Relaxed surfaces of Mg3V2O8 (Cmce)

Miller indices refer to the conventional cell with roughly a = 6.0 Å, b = 11.4 Å, c = 8.3 Å. A slab's termination, or an adsorbate's site, needn't be the most stable one. Unless it was free, the lattice is the bulk crystal's, which may come from another functional.

A (110) slab with H added as an adsorbate (1 H, 12 Mg, 32 O and 8 V atoms, net moment 1 μB), relaxed in r2SCAN+U with the first 14 atoms held:
53
Lattice="6.4664 0 0 0 8.2938 0 0 0 26.2578" pbc="T T F"
O 0.104 3.861 5.914
O 4.742 2.077 6.686
V 6.068 3.022 7.168
O 2.639 4.398 7.251
Mg 2.989 2.501 7.364
O 1.048 1.898 7.757
O 0.805 6.401 7.941
Mg 0.677 0.022 8.127
O 5.493 4.139 8.426
V 2.035 5.265 8.516
Mg 5.314 6.119 8.523
O 5.246 8.214 8.667
O 3.366 1.856 9.242
O 3.395 6.113 9.178
O 1.403 4.163 9.689
V 4.661 0.968 9.896
Mg 1.513 2.115 9.946
O 1.239 0.041 10.033
O 5.918 2.068 10.512
Mg 5.905 4.102 10.467
O 5.87 6.163 10.571
Mg 3.845 6.206 11.13
V 0.626 7.29 11.22
O 4.08 8.29 11.152
O 3.988 4.134 11.337
O 1.936 6.352 11.78
O 1.973 2.316 11.921
O 6.452 8.25 12.453
V 3.311 3.176 12.559
Mg 0.172 2.051 12.811
O 6.319 4.169 12.818
Mg 4.47 0.005 13.218
O 4.535 2.082 13.18
O 4.494 6.208 13.296
Mg 2.306 6.226 13.682
O 2.692 4.223 13.785
O 2.555 8.18 13.866
V 5.718 5.16 14.038
O 0.6 6.032 14.721
O 0.594 1.76 14.784
O 4.947 0.001 15.162
V 2.079 0.863 15.23
O 5.05 4.167 15.28
Mg 5.224 2.046 15.522
Mg 3.048 3.984 15.715
O 3.191 2.11 15.772
O 2.537 7.855 16.59
Mg 0.903 6.521 16.669
V 4.476 8.009 16.765
O 2.041 4.969 17.023
O 5.485 6.748 17.29
O 5.016 1.118 17.45
H 2.329 4.821 17.926

A (110) slab with H added as an adsorbate (1 H, 12 Mg, 32 O and 8 V atoms, net moment 1 μB), relaxed in r2SCAN+U with the first 14 atoms held:
53
Lattice="6.4664 0 0 0 8.2938 0 0 0 26.2578" pbc="T T F"
O 0.104 3.861 5.914
O 4.742 2.077 6.686
V 6.068 3.022 7.168
O 2.639 4.398 7.251
Mg 2.989 2.501 7.364
O 1.048 1.898 7.757
O 0.805 6.401 7.941
Mg 0.677 0.022 8.127
O 5.493 4.139 8.426
V 2.035 5.265 8.516
Mg 5.314 6.119 8.523
O 5.246 8.214 8.667
O 3.366 1.856 9.242
O 3.395 6.113 9.178
O 1.41 4.163 9.691
V 4.655 0.965 9.879
Mg 1.51 2.116 9.931
O 1.236 0.034 10.044
O 5.911 2.058 10.51
Mg 5.925 4.119 10.512
O 5.884 6.184 10.581
O 4.025 8.281 11.103
Mg 3.822 6.17 11.174
O 3.927 4.096 11.315
V 0.632 7.301 11.256
O 1.978 2.256 11.918
O 1.949 6.448 11.917
O 6.411 8.288 12.453
V 3.288 3.146 12.552
O 6.29 4.091 12.581
Mg 0.091 2.085 12.657
Mg 4.415 8.273 13.051
O 4.494 1.989 13.249
O 4.436 6.292 13.277
O 2.686 4.182 13.759
V 5.821 5.133 13.9
Mg 2.438 6.274 13.865
O 2.713 0.004 14.216
O 0.477 1.717 14.643
O 0.624 6.1 14.674
O 5.193 4.032 15.214
V 1.915 1.045 15.334
Mg 5.082 2.065 15.265
Mg 3.323 4.188 15.643
O 3.037 2.288 15.884
O 2.931 5.97 16.294
O 4.648 0.37 16.549
Mg 0.962 6.548 16.543
O 1.46 0.144 16.65
H 4.027 0.941 17.033
V 4.199 6.952 17.215
O 5.678 6.179 17.325
O 3.607 7.177 18.668

A (110) slab with H added as an adsorbate (1 H, 12 Mg, 32 O and 8 V atoms, net moment 1 μB), relaxed in r2SCAN+U with the first 14 atoms held:
53
Lattice="6.4664 0 0 0 8.2938 0 0 0 26.2578" pbc="T T F"
O 0.104 3.861 5.914
O 4.742 2.077 6.686
V 6.068 3.022 7.168
O 2.639 4.398 7.251
Mg 2.989 2.501 7.364
O 1.048 1.898 7.757
O 0.805 6.401 7.941
Mg 0.677 0.022 8.127
O 5.493 4.139 8.426
V 2.035 5.265 8.516
Mg 5.314 6.119 8.523
O 5.246 8.214 8.667
O 3.366 1.856 9.242
O 3.395 6.113 9.178
O 1.405 4.171 9.699
V 4.653 0.962 9.884
Mg 1.518 2.115 9.976
O 1.228 0.032 10.052
O 5.894 2.06 10.529
Mg 5.888 4.113 10.481
O 5.912 6.183 10.594
Mg 3.821 6.153 11.128
O 4.038 8.258 11.108
O 4.047 4.188 11.347
V 0.65 7.297 11.271
O 1.913 2.219 11.947
O 1.994 6.468 11.933
V 3.275 3.154 12.521
O 6.412 8.245 12.485
Mg 0.088 2.047 12.706
O 6.337 4.195 12.758
Mg 4.388 0.019 13.053
O 4.567 1.957 13.316
O 4.528 6.296 13.418
O 2.687 4.255 13.822
Mg 2.41 6.214 13.861
V 5.757 5.146 14.007
O 2.692 8.24 14.254
O 0.5 1.725 14.729
O 0.584 6.057 14.709
O 5.173 4.071 15.236
Mg 5.057 2.01 15.259
V 1.932 1.014 15.376
Mg 3.238 4.141 15.648
O 3.073 2.242 15.933
O 2.915 5.913 16.386
O 4.656 0.291 16.579
Mg 0.979 6.527 16.602
O 1.465 0.116 16.695
H 4.059 0.869 17.082
V 4.215 6.882 17.272
O 5.698 6.105 17.352
O 3.661 7.122 18.735

A (110) slab with H added as an adsorbate (1 H, 12 Mg, 32 O and 8 V atoms, net moment 1 μB), relaxed in r2SCAN+U with the first 14 atoms held:
53
Lattice="6.4664 0 0 0 8.2938 0 0 0 26.2578" pbc="T T F"
O 0.104 3.861 5.914
O 4.742 2.077 6.686
V 6.068 3.022 7.168
O 2.639 4.398 7.251
Mg 2.989 2.501 7.364
O 1.048 1.898 7.757
O 0.805 6.401 7.941
Mg 0.677 0.022 8.127
O 5.493 4.139 8.426
V 2.035 5.265 8.516
Mg 5.314 6.119 8.523
O 5.246 8.214 8.667
O 3.366 1.856 9.242
O 3.395 6.113 9.178
O 1.403 4.165 9.684
V 4.652 0.957 9.899
Mg 1.501 2.111 9.903
O 1.241 0.03 10.042
O 5.916 2.068 10.508
Mg 5.903 4.119 10.455
O 5.887 6.182 10.581
Mg 3.823 6.219 11.146
O 4.075 0.01 11.167
O 3.957 4.121 11.291
V 0.642 7.297 11.258
O 1.96 2.271 11.859
O 1.958 6.424 11.9
V 3.28 3.145 12.494
O 6.433 8.272 12.465
Mg 0.093 2.064 12.605
O 6.31 4.153 12.594
O 4.506 2.037 13.179
O 4.456 6.216 13.242
Mg 4.505 8.261 13.335
O 2.675 4.174 13.702
V 5.713 5.109 13.848
Mg 2.402 6.254 13.865
O 2.53 0.022 14.078
O 0.506 6.038 14.51
O 0.544 1.978 14.584
O 5.134 4.088 15.101
V 1.902 1.129 15.235
Mg 5.089 1.986 15.222
O 4.94 0.019 15.356
Mg 3.227 4.17 15.618
O 3.13 2.256 15.82
O 2.813 6.012 15.98
Mg 0.942 6.662 16.356
O 1.342 0.253 16.523
V 4.198 7.276 16.661
O 5.755 6.138 17.234
O 3.786 7.846 18.098
H 5.679 6.097 18.191

A (110) slab with H added as an adsorbate (1 H, 12 Mg, 32 O and 8 V atoms, net moment 1 μB), relaxed in r2SCAN+U with the first 14 atoms held:
53
Lattice="6.4664 0 0 0 8.2938 0 0 0 26.2578" pbc="T T F"
O 0.104 3.861 5.914
O 4.742 2.077 6.686
V 6.068 3.022 7.168
O 2.639 4.398 7.251
Mg 2.989 2.501 7.364
O 1.048 1.898 7.757
O 0.805 6.401 7.941
Mg 0.677 0.022 8.127
O 5.493 4.139 8.426
V 2.035 5.265 8.516
Mg 5.314 6.119 8.523
O 5.246 8.214 8.667
O 3.366 1.856 9.242
O 3.395 6.113 9.178
O 1.402 4.165 9.684
V 4.651 0.956 9.899
Mg 1.504 2.112 9.903
O 1.239 0.031 10.043
O 5.914 2.068 10.506
Mg 5.904 4.117 10.457
O 5.89 6.181 10.581
Mg 3.827 6.215 11.146
O 4.074 0.008 11.167
O 3.953 4.124 11.292
V 0.644 7.296 11.259
O 1.954 2.276 11.862
O 1.965 6.431 11.902
V 3.277 3.147 12.496
O 6.43 8.27 12.465
Mg 0.089 2.061 12.605
O 6.308 4.147 12.592
O 4.5 2.034 13.176
O 4.468 6.217 13.248
Mg 4.494 8.263 13.322
O 2.68 4.173 13.713
V 5.726 5.104 13.853
Mg 2.424 6.257 13.867
O 2.513 0.028 14.074
O 0.542 6.012 14.498
O 0.531 1.965 14.585
O 5.139 4.068 15.094
V 1.887 1.12 15.237
Mg 5.073 1.985 15.221
O 4.904 0.026 15.343
Mg 3.238 4.177 15.629
O 3.106 2.255 15.824
O 2.85 6.032 15.999
Mg 0.922 6.631 16.367
O 1.317 0.242 16.537
V 4.338 7.175 16.623
O 5.649 6.204 17.09
H 2.81 0.274 17.831
O 3.664 8.134 17.981

A (110) slab (12 Mg, 32 O and 8 V atoms), relaxed in r2SCAN+U with the first 14 atoms held:
52
Lattice="6.4664 0 0 0 8.2938 0 0 0 26.2578" pbc="T T F"
O 0.104 3.861 5.914
O 4.742 2.077 6.686
V 6.068 3.022 7.168
O 2.639 4.398 7.251
Mg 2.989 2.501 7.364
O 1.048 1.898 7.757
O 0.805 6.401 7.941
Mg 0.677 0.022 8.127
O 5.493 4.139 8.426
V 2.035 5.265 8.516
Mg 5.314 6.119 8.523
O 5.246 8.214 8.667
O 3.366 1.856 9.242
O 3.395 6.113 9.178
O 1.403 4.165 9.685
V 4.651 0.956 9.899
Mg 1.504 2.113 9.906
O 1.238 0.031 10.043
O 5.913 2.066 10.507
Mg 5.905 4.116 10.458
O 5.888 6.179 10.581
Mg 3.827 6.21 11.145
O 4.071 0.005 11.166
O 3.956 4.12 11.296
V 0.641 7.296 11.257
O 1.956 2.278 11.865
O 1.963 6.428 11.896
V 3.277 3.148 12.503
O 6.428 8.269 12.463
Mg 0.092 2.063 12.618
O 6.312 4.151 12.597
O 4.497 2.034 13.18
O 4.471 6.215 13.253
Mg 4.48 8.265 13.298
O 2.681 4.179 13.716
V 5.733 5.104 13.861
Mg 2.413 6.262 13.854
O 2.516 0.019 14.08
O 0.551 6.002 14.523
O 0.524 1.966 14.586
O 5.139 4.069 15.095
V 1.884 1.119 15.247
Mg 5.071 1.973 15.238
O 4.892 8.287 15.333
Mg 3.242 4.17 15.632
O 3.114 2.255 15.824
O 2.869 6.047 16.002
Mg 0.928 6.648 16.4
O 1.277 0.253 16.513
V 4.316 7.172 16.591
O 5.641 6.228 17.079
O 3.811 8.012 17.842
